Relaxed structures from a DFT study of NH2NH adsorbed on Mo(110) precovered with 2.3 (Cp) per nm²

They can include metastable forms and reference structures, such as a clean host or a free molecule. Learned potentials proposed many of the starting structures, and made any amorphous part.

A slab (C20H23Mo100N2), relaxed in rev-vdW-DF2 with the first 50 atoms held:
145
Lattice="13.6343 0 0 -4.5448 12.8545 0 0 0 22.5" pbc="T T F"
Mo 0 0 6
Mo 2.727 0 6
Mo 5.454 0 6
Mo 8.181 0 6
Mo 10.907 0 6
Mo -0.909 2.571 6
Mo 1.818 2.571 6
Mo 4.545 2.571 6
Mo 7.272 2.571 6
Mo 9.998 2.571 6
Mo -1.818 5.142 6
Mo 0.909 5.142 6
Mo 3.636 5.142 6
Mo 6.363 5.142 6
Mo 9.089 5.142 6
Mo -2.727 7.713 6
Mo 0 7.713 6
Mo 2.727 7.713 6
Mo 5.454 7.713 6
Mo 8.181 7.713 6
Mo -3.636 10.284 6
Mo -0.909 10.284 6
Mo 1.818 10.284 6
Mo 4.545 10.284 6
Mo 7.272 10.284 6
Mo 0.909 1.286 8.226
Mo 3.636 1.286 8.226
Mo 6.363 1.286 8.226
Mo 9.089 1.286 8.226
Mo 11.816 1.286 8.226
Mo 0 3.856 8.226
Mo 2.727 3.856 8.226
Mo 5.454 3.856 8.226
Mo 8.181 3.856 8.226
Mo 10.907 3.856 8.226
Mo -0.909 6.427 8.226
Mo 1.818 6.427 8.226
Mo 4.545 6.427 8.226
Mo 7.272 6.427 8.226
Mo 9.999 6.427 8.226
Mo -1.818 8.998 8.226
Mo 0.909 8.998 8.226
Mo 3.636 8.998 8.226
Mo 6.363 8.998 8.226
Mo 9.089 8.998 8.226
Mo -2.727 11.569 8.226
Mo 0 11.569 8.226
Mo 2.727 11.569 8.226
Mo 5.454 11.569 8.226
Mo 8.181 11.569 8.226
Mo 10.008 2.567 10.419
Mo -1.802 5.154 10.444
Mo 6.35 5.178 10.422
Mo -2.723 7.712 10.448
Mo -0.004 7.721 10.433
Mo 8.191 7.689 10.428
Mo 1.83 10.266 10.43
Mo 4.532 10.302 10.438
Mo 9.991 10.267 10.437
Mo -1.828 12.844 10.407
Mo 5.463 0.001 10.464
Mo 8.161 0.026 10.494
Mo 10.915 -0.001 10.468
Mo 1.794 2.567 10.458
Mo 4.543 2.573 10.462
Mo 7.276 2.572 10.483
Mo 12.706 2.58 10.453
Mo 0.921 5.122 10.455
Mo 3.637 5.139 10.46
Mo 9.103 5.129 10.466
Mo 2.715 7.694 10.453
Mo 5.439 7.732 10.476
Mo -0.898 10.286 10.473
Mo 7.275 10.27 10.455
Mo -4.533 12.842 10.472
Mo 0.857 1.3 12.548
Mo 8.159 3.877 12.524
Mo 7.279 6.454 12.54
Mo 0.066 11.591 12.53
Mo 11.797 1.247 12.563
Mo 3.647 1.279 12.555
Mo 5.459 3.902 12.601
Mo -0.946 6.399 12.591
Mo 1.859 6.478 12.604
Mo 6.392 9.025 12.561
Mo 9.122 9.006 12.613
Mo 2.729 11.611 12.605
Mo 5.536 11.555 12.557
Mo 9.042 1.235 12.664
Mo 10.877 3.8 12.684
Mo -0.018 3.893 12.693
Mo 10.04 6.396 12.668
Mo 4.511 6.466 12.699
Mo -1.814 9.024 12.652
Mo 0.923 8.968 12.673
Mo 3.665 9.066 12.682
Mo 8.208 11.529 12.729
Mo -2.696 11.593 12.673
Mo 2.683 3.792 12.76
Mo 6.284 1.429 12.878
N 7.753 0.91 14.399
C 3.143 2.102 14.647
C -0.782 5.205 14.625
C -1.984 6.12 14.642
C 1.687 7.699 14.623
C 10.186 9.282 14.643
C 4.57 1.602 14.657
C 5.434 2.822 14.677
C -1.308 3.827 14.749
C 4.511 4.011 14.7
C 10.463 5.235 14.742
C 2.895 6.8 14.66
C 2.205 9.086 14.719
C -2.263 10.171 14.716
C 8.983 10.188 14.65
C 9.504 11.575 14.746
C 4.076 7.686 14.754
N 3.083 12.358 14.754
C 3.127 3.547 14.886
C 10.896 3.87 14.932
C 3.639 9.056 14.913
C -2.69 11.54 14.903
H 2.359 1.495 15.113
H 9.502 5.572 15.145
H -1.299 9.838 15.119
H 1.6 9.905 15.118
H -0.717 3 15.154
H 4.852 4.902 15.233
H 0.088 5.491 15.227
H 0.825 7.415 15.236
H 5.033 7.366 15.177
H 3.961 12.019 15.178
H 8.917 12.392 15.177
H 4.787 0.774 15.345
H 7.812 1.476 15.26
H 2.846 5.92 15.302
H -1.932 7.011 15.277
H 10.149 8.391 15.276
H 8.122 9.896 15.258
H 6.281 2.874 15.371
H 10.307 3.083 15.397
H 4.229 9.825 15.407
H 2.31 12.226 15.426
H -2.104 12.301 15.416
H 2.446 3.992 15.618

A slab (C20H23Mo100N2), relaxed in rev-vdW-DF2 with the first 50 atoms held:
145
Lattice="13.6343 0 0 -4.5448 12.8545 0 0 0 22.5" pbc="T T F"
Mo 0 0 6
Mo 2.727 0 6
Mo 5.454 0 6
Mo 8.181 0 6
Mo 10.907 0 6
Mo -0.909 2.571 6
Mo 1.818 2.571 6
Mo 4.545 2.571 6
Mo 7.272 2.571 6
Mo 9.998 2.571 6
Mo -1.818 5.142 6
Mo 0.909 5.142 6
Mo 3.636 5.142 6
Mo 6.363 5.142 6
Mo 9.089 5.142 6
Mo -2.727 7.713 6
Mo 0 7.713 6
Mo 2.727 7.713 6
Mo 5.454 7.713 6
Mo 8.181 7.713 6
Mo -3.636 10.284 6
Mo -0.909 10.284 6
Mo 1.818 10.284 6
Mo 4.545 10.284 6
Mo 7.272 10.284 6
Mo 0.909 1.286 8.226
Mo 3.636 1.286 8.226
Mo 6.363 1.286 8.226
Mo 9.089 1.286 8.226
Mo 11.816 1.286 8.226
Mo 0 3.856 8.226
Mo 2.727 3.856 8.226
Mo 5.454 3.856 8.226
Mo 8.181 3.856 8.226
Mo 10.907 3.856 8.226
Mo -0.909 6.427 8.226
Mo 1.818 6.427 8.226
Mo 4.545 6.427 8.226
Mo 7.272 6.427 8.226
Mo 9.999 6.427 8.226
Mo -1.818 8.998 8.226
Mo 0.909 8.998 8.226
Mo 3.636 8.998 8.226
Mo 6.363 8.998 8.226
Mo 9.089 8.998 8.226
Mo -2.727 11.569 8.226
Mo 0 11.569 8.226
Mo 2.727 11.569 8.226
Mo 5.454 11.569 8.226
Mo 8.181 11.569 8.226
Mo 9.989 2.558 10.409
Mo 12.724 2.553 10.447
Mo 3.638 5.146 10.417
Mo 11.795 5.131 10.436
Mo 0.001 7.719 10.416
Mo 5.474 7.729 10.448
Mo 1.827 10.256 10.43
Mo 4.544 10.281 10.447
Mo 7.272 10.296 10.448
Mo 9.987 10.287 10.426
Mo -4.531 12.849 10.435
Mo 3.625 12.837 10.433
Mo 2.714 0.023 10.459
Mo 10.909 0.004 10.474
Mo 1.81 2.583 10.492
Mo 4.549 2.569 10.477
Mo 7.282 2.563 10.463
Mo 0.9 5.152 10.476
Mo 6.336 5.155 10.453
Mo 9.058 5.15 10.46
Mo 2.741 7.696 10.467
Mo 8.188 7.714 10.464
Mo 10.903 7.714 10.483
Mo -0.92 10.302 10.463
Mo 0.909 12.846 10.456
Mo 11.898 1.287 12.541
Mo 8.128 3.898 12.54
Mo 1.8 6.417 12.542
Mo 0.919 9.013 12.547
Mo 3.664 1.205 12.649
Mo 5.467 3.822 12.554
Mo 2.696 3.886 12.618
Mo 10.907 3.889 12.569
Mo -1.745 9.003 12.561
Mo 6.323 8.973 12.601
Mo -0.001 11.59 12.566
Mo 2.749 11.59 12.618
Mo 6.368 1.251 12.708
Mo 9.11 1.337 12.672
Mo 0.917 1.377 12.659
Mo -0.097 3.878 12.7
Mo 4.515 6.385 12.686
Mo 9.975 6.391 12.692
Mo -0.901 6.477 12.715
Mo 7.242 6.458 12.708
Mo 3.658 8.967 12.66
Mo 9.109 9.041 12.679
Mo -2.749 11.549 12.668
Mo 5.415 11.61 12.653
Mo 8.186 11.598 12.658
N 2.366 1.62 14.311
C 11.981 4.076 14.632
C 10.735 4.926 14.622
C 6.45 7.789 14.643
C 5.249 8.698 14.642
C -2.812 9.838 14.586
C 3.846 11.891 14.637
C 2.627 12.779 14.641
C 7.676 1.317 14.736
N 2.576 2.999 14.743
C 11.191 6.334 14.741
C 5.93 6.407 14.749
C 4.064 7.809 14.728
C 5.021 12.798 14.718
C -0.51 5.015 14.754
C 9.453 9.325 14.809
C 8.603 10.521 14.779
C -2.776 11.286 14.834
C 9.464 11.708 14.794
C 9.112 1.305 14.903
C -1.01 6.363 14.94
C 4.497 6.444 14.924
H -1.928 9.229 14.869
H 2.393 0.99 15.125
H 3.096 8.144 15.119
H 5.985 12.482 15.131
H 7.075 2.132 15.15
H 11.975 3.157 15.227
H 9.879 4.595 15.22
H 0.438 4.739 15.226
H 6.523 5.583 15.157
H 10.561 7.107 15.184
H 7.61 10.522 15.235
H 9.131 12.667 15.194
H 3.46 3.062 15.27
H 1.798 3.309 15.342
H 7.303 8.078 15.261
H 5.29 9.585 15.283
H 3.818 11.003 15.275
H 1.775 12.476 15.257
H 9.684 2.088 15.399
H 3.905 5.669 15.406
H -1.995 11.775 15.419
H -0.472 7.149 15.466
H 9.243 8.504 15.502

A slab (C20H23Mo100N2), relaxed in rev-vdW-DF2 with the first 50 atoms held:
145
Lattice="13.6343 0 0 -4.5448 12.8545 0 0 0 22.5" pbc="T T F"
Mo 0 0 6
Mo 2.727 0 6
Mo 5.454 0 6
Mo 8.181 0 6
Mo 10.907 0 6
Mo -0.909 2.571 6
Mo 1.818 2.571 6
Mo 4.545 2.571 6
Mo 7.272 2.571 6
Mo 9.998 2.571 6
Mo -1.818 5.142 6
Mo 0.909 5.142 6
Mo 3.636 5.142 6
Mo 6.363 5.142 6
Mo 9.089 5.142 6
Mo -2.727 7.713 6
Mo 0 7.713 6
Mo 2.727 7.713 6
Mo 5.454 7.713 6
Mo 8.181 7.713 6
Mo -3.636 10.284 6
Mo -0.909 10.284 6
Mo 1.818 10.284 6
Mo 4.545 10.284 6
Mo 7.272 10.284 6
Mo 0.909 1.286 8.226
Mo 3.636 1.286 8.226
Mo 6.363 1.286 8.226
Mo 9.089 1.286 8.226
Mo 11.816 1.286 8.226
Mo 0 3.856 8.226
Mo 2.727 3.856 8.226
Mo 5.454 3.856 8.226
Mo 8.181 3.856 8.226
Mo 10.907 3.856 8.226
Mo -0.909 6.427 8.226
Mo 1.818 6.427 8.226
Mo 4.545 6.427 8.226
Mo 7.272 6.427 8.226
Mo 9.999 6.427 8.226
Mo -1.818 8.998 8.226
Mo 0.909 8.998 8.226
Mo 3.636 8.998 8.226
Mo 6.363 8.998 8.226
Mo 9.089 8.998 8.226
Mo -2.727 11.569 8.226
Mo 0 11.569 8.226
Mo 2.727 11.569 8.226
Mo 5.454 11.569 8.226
Mo 8.181 11.569 8.226
Mo 4.565 2.576 10.404
Mo 10.021 2.567 10.446
Mo 0.915 5.15 10.413
Mo 6.342 5.141 10.425
Mo 2.73 7.735 10.441
Mo 8.174 7.691 10.439
Mo 4.554 10.291 10.428
Mo 9.994 10.274 10.412
Mo 6.345 12.852 10.405
Mo 0.002 0.005 10.473
Mo 5.452 0.001 10.481
Mo 8.165 0.011 10.489
Mo -0.899 2.574 10.48
Mo 1.816 2.57 10.473
Mo 7.295 2.562 10.481
Mo 9.1 5.119 10.473
Mo -1.816 5.161 10.467
Mo 3.618 5.151 10.462
Mo 0.012 7.697 10.464
Mo 5.452 7.715 10.454
Mo 10.893 7.723 10.465
Mo -0.91 10.263 10.462
Mo 1.799 10.295 10.46
Mo 7.293 10.273 10.457
Mo -1.825 12.853 10.479
Mo 2.748 3.828 12.538
Mo 5.468 3.869 12.543
Mo -1.786 8.976 12.543
Mo 5.495 11.534 12.529
Mo 8.169 11.597 12.541
Mo 11.794 1.241 12.584
Mo 3.654 1.335 12.584
Mo 0.01 3.81 12.594
Mo 8.184 3.863 12.558
Mo -0.943 6.436 12.554
Mo 7.27 6.451 12.614
Mo 3.626 8.993 12.616
Mo -2.745 11.616 12.592
Mo 2.778 11.58 12.621
Mo 9.086 1.237 12.681
Mo 6.354 1.362 12.685
Mo 1.794 6.392 12.669
Mo 9.946 6.424 12.708
Mo 4.51 6.45 12.66
Mo 0.952 8.995 12.708
Mo 6.4 8.986 12.667
Mo 9.113 9.027 12.674
Mo 10.931 3.892 12.781
Mo -0.04 11.501 12.768
Mo 0.913 1.286 12.933
N 7.675 0.943 14.357
C 8.453 6.694 14.639
C 3.711 7.875 14.64
C 2.447 8.704 14.635
C -1.695 11.456 14.642
C 4.181 0.542 14.699
C 2.753 1.001 14.686
C 12.691 1.578 14.688
C 11.264 2.038 14.703
C -0.086 2.803 14.682
C -1.044 3.976 14.666
C 3.274 6.46 14.726
C 7.197 7.529 14.651
C 9.587 7.649 14.743
C 1.321 7.741 14.741
C 7.642 8.942 14.732
C -2.652 12.632 14.676
N 2.984 12.398 14.756
C 11.224 3.494 14.902
C 1.843 6.404 14.911
C 9.075 8.991 14.914
C -0.324 11.933 14.882
H -0.74 4.917 15.139
H 3.913 5.664 15.124
H 7.01 9.742 15.133
H -1.998 10.518 15.123
H 4.918 1.174 15.207
H 10.511 1.411 15.193
H 7.652 1.554 15.186
H 8.466 5.779 15.239
H 10.556 7.365 15.165
H 0.349 8.019 15.161
H 12.944 0.738 15.342
H 2.502 1.837 15.345
H 6.374 7.194 15.289
H 4.532 8.213 15.28
H 2.427 9.606 15.257
H 3.821 12.066 15.255
H 0.736 2.882 15.405
H 1.316 5.586 15.4
H 9.605 9.801 15.412
H 2.158 12.281 15.36
H -3.467 12.547 15.407
H 10.557 3.967 15.627
H 0.295 11.454 15.651

A slab (C20H23Mo100N2), relaxed in rev-vdW-DF2 with the first 50 atoms held:
145
Lattice="13.6343 0 0 -4.5448 12.8545 0 0 0 22.5" pbc="T T F"
Mo 0 0 6
Mo 2.727 0 6
Mo 5.454 0 6
Mo 8.181 0 6
Mo 10.907 0 6
Mo -0.909 2.571 6
Mo 1.818 2.571 6
Mo 4.545 2.571 6
Mo 7.272 2.571 6
Mo 9.998 2.571 6
Mo -1.818 5.142 6
Mo 0.909 5.142 6
Mo 3.636 5.142 6
Mo 6.363 5.142 6
Mo 9.089 5.142 6
Mo -2.727 7.713 6
Mo 0 7.713 6
Mo 2.727 7.713 6
Mo 5.454 7.713 6
Mo 8.181 7.713 6
Mo -3.636 10.284 6
Mo -0.909 10.284 6
Mo 1.818 10.284 6
Mo 4.545 10.284 6
Mo 7.272 10.284 6
Mo 0.909 1.286 8.226
Mo 3.636 1.286 8.226
Mo 6.363 1.286 8.226
Mo 9.089 1.286 8.226
Mo 11.816 1.286 8.226
Mo 0 3.856 8.226
Mo 2.727 3.856 8.226
Mo 5.454 3.856 8.226
Mo 8.181 3.856 8.226
Mo 10.907 3.856 8.226
Mo -0.909 6.427 8.226
Mo 1.818 6.427 8.226
Mo 4.545 6.427 8.226
Mo 7.272 6.427 8.226
Mo 9.999 6.427 8.226
Mo -1.818 8.998 8.226
Mo 0.909 8.998 8.226
Mo 3.636 8.998 8.226
Mo 6.363 8.998 8.226
Mo 9.089 8.998 8.226
Mo -2.727 11.569 8.226
Mo 0 11.569 8.226
Mo 2.727 11.569 8.226
Mo 5.454 11.569 8.226
Mo 8.181 11.569 8.226
Mo 0.004 0.026 10.436
Mo 1.844 2.576 10.426
Mo 7.266 2.568 10.411
Mo 3.629 5.131 10.41
Mo 2.733 7.701 10.433
Mo -0.921 10.279 10.445
Mo 1.836 10.278 10.45
Mo 7.273 10.297 10.417
Mo 0.904 12.84 10.435
Mo 2.722 0.001 10.451
Mo 8.176 0.022 10.463
Mo 10.005 2.547 10.463
Mo 4.561 2.567 10.471
Mo 12.718 2.586 10.464
Mo 0.894 5.14 10.458
Mo 6.351 5.145 10.471
Mo 9.073 5.131 10.451
Mo 11.786 5.139 10.454
Mo -2.711 7.704 10.452
Mo -0.007 7.719 10.467
Mo 5.452 7.707 10.472
Mo 8.191 7.704 10.494
Mo 4.532 10.299 10.47
Mo 9.979 10.28 10.475
Mo 6.378 12.839 10.463
Mo 9.139 1.266 12.543
Mo 5.417 3.907 12.545
Mo 1.851 6.407 12.539
Mo 0.923 1.29 12.608
Mo 0.005 3.891 12.564
Mo 2.741 3.884 12.561
Mo 8.184 3.898 12.587
Mo -0.845 6.417 12.626
Mo 0.902 8.936 12.62
Mo 6.381 9.049 12.573
Mo 9.122 8.98 12.563
Mo -1.81 9.07 12.632
Mo 0.011 11.643 12.591
Mo 5.403 11.556 12.583
Mo 3.67 1.283 12.673
Mo 6.399 1.341 12.677
Mo 11.847 1.292 12.703
Mo 10.866 3.845 12.696
Mo 4.596 6.474 12.664
Mo 10.022 6.454 12.716
Mo 3.545 8.994 12.747
Mo -2.753 11.578 12.652
Mo 2.652 11.598 12.688
Mo 8.183 11.563 12.682
Mo 7.241 6.374 12.81
N -0.485 8.678 14.307
C -0.254 1.066 14.647
C 9.282 4.031 14.638
C 5.251 9.636 14.644
C 1.158 11.872 14.627
C -0.081 12.737 14.635
C 12.255 0.104 14.739
C 1.003 0.249 14.659
C 4.938 1.287 14.734
C 8.06 4.911 14.675
C 10.457 4.929 14.749
N -0.55 7.279 14.73
C 5.585 7.267 14.684
C 4.107 7.578 14.673
C 6.274 8.594 14.73
C -3.971 11.685 14.73
C 2.309 12.803 14.738
C 8.559 6.306 14.779
C 6.373 1.3 14.917
C 10.003 6.295 14.925
C 3.917 9.034 14.853
C 8.231 11.619 14.914
H 5.445 10.653 15.021
H 4.322 2.091 15.149
H -0.487 9.299 15.13
H -3.328 10.889 15.125
H 11.279 0.38 15.151
H -0.279 1.99 15.231
H 9.268 3.096 15.209
H 11.412 4.596 15.17
H 3.413 6.897 15.175
H 0.335 6.991 15.171
H 1.156 10.961 15.237
H 3.276 12.499 15.151
H 1.831 0.591 15.286
H 7.217 4.591 15.298
H 8.009 7.075 15.318
H 7.165 8.75 15.345
H -0.914 12.415 15.268
H 6.926 2.094 15.417
H 5.896 6.496 15.4
H -1.319 7.136 15.4
H 7.708 10.815 15.429
H 10.508 7.056 15.522
H 3.212 9.449 15.578
